Relaxed structures: I-42d CdSiAs2(110) on P63mc CdS(10-10)

3 cells of CdSiAs2(110) on 5 of CdS(10-10), with [001] along [2-423]; the film is strained by +4.7% and −2.0% in the plane and −0.2% along its normal. The learned potential PET-MAD placed the film on the substrate, for up to three pairs of terminations. DFT then relaxed up to 6 Å on each side of the interface, with the rest of the substrate held and the rest of the film rigid, and the same atoms of each slab alone.

The strained slab of I-42d CdSiAs2(110) alone (66 As, 33 Cd and 33 Si atoms), relaxed in r2SCAN+rVV10:
132
Lattice="-8.2985 6.7608 0 -4.1492 -13.5215 0 0 0 35.84" pbc="T T F"
As -7.874 -9.315 7.048
As -9.257 -2.553 7.048
As -2.342 -2.553 7.048
As -11.673 -5.542 7.542
As -4.758 -5.543 7.541
As -6.14 1.217 7.54
Cd -7.202 -6.856 7.888
Cd -8.585 -0.094 7.888
Cd -1.67 -0.095 7.888
Si -11.187 -3.241 8.008
Si -4.272 -3.242 8.009
Si -5.655 3.518 8.009
As -4.372 -8.87 9.389
As -5.755 -2.109 9.389
As -7.138 4.651 9.389
Cd -6.925 -9.897 9.511
Cd -8.308 -3.136 9.51
Cd -1.392 -3.136 9.51
Si -10.951 -6.493 9.572
Si -4.036 -6.493 9.571
Si -5.419 0.268 9.571
As -8.682 -5.782 9.798
As -10.065 0.979 9.798
As -3.15 0.979 9.798
As -3.849 -12.54 11.503
As -5.232 -5.78 11.502
As -6.615 0.981 11.502
Cd -3.389 -9.892 11.681
Si -7.503 -6.499 11.699
Cd -4.772 -3.132 11.681
Si -8.885 0.262 11.699
Si -1.97 0.261 11.699
Cd -6.155 3.629 11.681
As -7.779 -8.869 11.83
As -9.162 -2.109 11.83
As -2.247 -2.109 11.83
As -8.487 -5.489 13.583
As -9.87 1.272 13.583
As -2.955 1.272 13.583
Si -6.827 -9.881 13.756
Cd -10.993 -6.485 13.759
Cd -4.078 -6.485 13.759
Si -8.21 -3.12 13.756
Si -1.295 -3.12 13.756
Cd -5.46 0.276 13.759
As -4.556 -9.138 13.929
As -5.939 -2.377 13.929
As -7.322 4.383 13.929
As -8.01 -9.136 15.665
As -9.393 -2.375 15.665
As -2.478 -2.375 15.665
Si -3.367 -9.875 15.836
Cd -7.534 -6.484 15.837
Si -4.75 -3.114 15.836
Cd -8.917 0.277 15.837
Cd -2.002 0.277 15.837
Si -6.133 3.647 15.836
As -11.943 -5.484 16.012
As -5.028 -5.484 16.012
As -6.411 1.277 16.012
As -4.338 -8.869 17.745
As -5.721 -2.108 17.745
As -7.104 4.652 17.745
Cd -6.844 -9.865 17.921
Si -10.977 -6.501 17.918
Si -4.061 -6.501 17.918
Cd -8.227 -3.104 17.921
Cd -1.311 -3.104 17.921
Si -5.444 0.26 17.918
As -8.705 -5.758 18.09
As -1.79 -5.758 18.09
As -3.173 1.003 18.09
As -3.861 -12.517 19.827
As -5.244 -5.756 19.827
As -6.627 1.005 19.827
Cd -3.385 -9.864 19.999
Si -7.516 -6.494 19.998
Cd -4.768 -3.103 19.999
Si -8.899 0.266 19.998
Si -1.984 0.266 19.998
Cd -6.151 3.657 19.999
As -7.794 -8.864 20.173
As -9.177 -2.104 20.173
As -2.262 -2.104 20.173
As -8.487 -5.489 21.906
As -9.87 1.272 21.906
As -2.955 1.272 21.906
Si -6.827 -9.881 22.079
Cd -10.993 -6.485 22.082
Cd -4.078 -6.485 22.082
Si -8.21 -3.12 22.079
Si -1.295 -3.12 22.079
Cd -5.46 0.276 22.082
As -4.556 -9.138 22.252
As -5.939 -2.377 22.252
As -7.322 4.383 22.252
As -8.014 -9.139 23.997
As -9.397 -2.378 23.997
As -2.482 -2.378 23.997
Si -3.363 -9.903 24.138
Si -4.746 -3.142 24.138
Si -6.129 3.618 24.138
Cd -7.527 -6.459 24.155
Cd -8.91 0.301 24.155
Cd -1.994 0.302 24.155
As -11.919 -5.513 24.339
As -5.003 -5.513 24.339
As -6.386 1.248 24.339
As -4.322 -8.899 26.034
As -5.705 -2.138 26.034
As -7.088 4.623 26.034
Cd -6.841 -9.788 26.306
Si -10.963 -6.53 26.28
Si -4.048 -6.53 26.28
Cd -8.224 -3.028 26.306
Cd -1.309 -3.027 26.306
Si -5.431 0.23 26.28
As -8.694 -5.729 26.448
As -1.779 -5.729 26.448
As -3.162 1.032 26.448
Si -7.289 -6.939 27.862
Cd -11.265 -3.35 27.937
Cd -4.35 -3.35 27.937
Si -8.672 -0.178 27.862
Si -1.756 -0.178 27.862
Cd -5.733 3.411 27.937
As -12.042 -6.014 28.316
As -5.126 -6.014 28.316
As -6.509 0.747 28.316
As -7.6 -8.984 28.77
As -8.983 -2.223 28.77
As -2.068 -2.223 28.77
